Relaxed point defects in LuVO3 (Pnma)

Each is one defect in a periodic cell, named by the atoms that it adds and removes. Nearby atoms may have rearranged, and its site needn't be the most stable one. Unless it was free, the lattice is the bulk crystal's, which may come from another functional.

One Lu vacancy (Lu15O48V16, net moment 29 μB), relaxed in r2SCAN:
79
Lattice="0 0 10.3608 -5.6237 7.4719 5.1804 0 -14.9438 -20.7216" pbc="T T T"
O -0.14 -13.106 -15.995
Lu -3.235 -9.342 -15.65
V -5.618 -7.452 -15.419
O -1.075 -11.678 -13.966
O -2.557 -9.367 -13.574
V -2.898 -7.437 -12.948
Lu -0.433 -9.358 -12.848
O -4.521 -8.075 -11.92
O -1.735 -10.791 -11.374
O -1.78 -7.938 -11.366
O -0.254 -13.105 -10.971
Lu -3.233 -9.378 -10.494
V -0.005 -7.491 -10.372
V -5.606 -7.424 -10.438
V -5.609 -3.816 -10.438
O -3.873 -7.043 -9.39
O -3.878 -4.2 -9.39
O -1.151 -11.579 -8.902
O -1.069 -7.037 -8.775
O -2.562 -9.357 -8.406
Lu -5.251 -5.625 -7.881
V -2.782 -11.24 -7.807
V -2.842 -7.488 -7.78
V -2.839 -3.766 -7.779
Lu -0.417 -9.322 -7.662
O -3.115 -5.627 -7.132
O -4.622 -7.939 -6.752
O -4.631 -3.321 -6.777
O -1.713 -10.803 -6.202
O -1.742 -7.973 -6.212
O -0.322 -5.625 -5.799
Lu -3.241 -1.92 -5.291
V -0.019 -7.501 -5.172
V -0.027 -3.748 -5.168
V -5.614 -3.815 -5.064
Lu -2.447 -5.63 -5.044
O -5.355 -1.878 -4.542
O -3.829 -4.066 -4.381
O -3.804 -7.206 -4.337
O -1.075 -7.051 -3.581
O -1.108 -4.195 -3.582
O -2.571 -1.9 -3.2
V -2.935 -3.804 -2.579
V -2.809 -0.032 -2.616
Lu -0.443 -1.9 -2.468
O -2.996 -5.627 -2.082
O -4.503 -3.196 -1.594
O -4.585 -0.415 -1.614
O -1.766 -3.318 -0.966
O -1.732 -0.458 -1.003
O -0.275 -5.63 -0.655
Lu -3.216 -1.876 -0.126
Lu -2.411 -5.613 0.048
V -0.002 -3.771 0.004
O -5.369 -1.914 0.606
O -3.882 0.434 0.991
O -3.891 3.251 0.991
O -1.143 0.315 1.475
O -1.063 -4.226 1.596
O -2.556 -1.895 1.958
Lu -5.222 1.852 2.463
V -2.773 -0.011 2.556
Lu -0.408 -1.928 2.708
O -3.062 1.845 3.205
O -4.542 -0.469 3.566
O -4.55 4.153 3.569
O -1.742 -3.277 4.147
O -1.724 -0.446 4.167
Lu -2.385 1.838 5.288
O -5.348 5.562 5.826
O -3.865 0.435 6.158
O -3.86 3.248 6.16
O -1.069 0.411 6.769
Lu -5.218 1.838 7.689
V -2.806 3.717 7.746
O -3.074 1.841 8.391
O -4.579 4.102 8.758
Lu -2.399 1.844 10.44
O -5.379 5.601 10.985
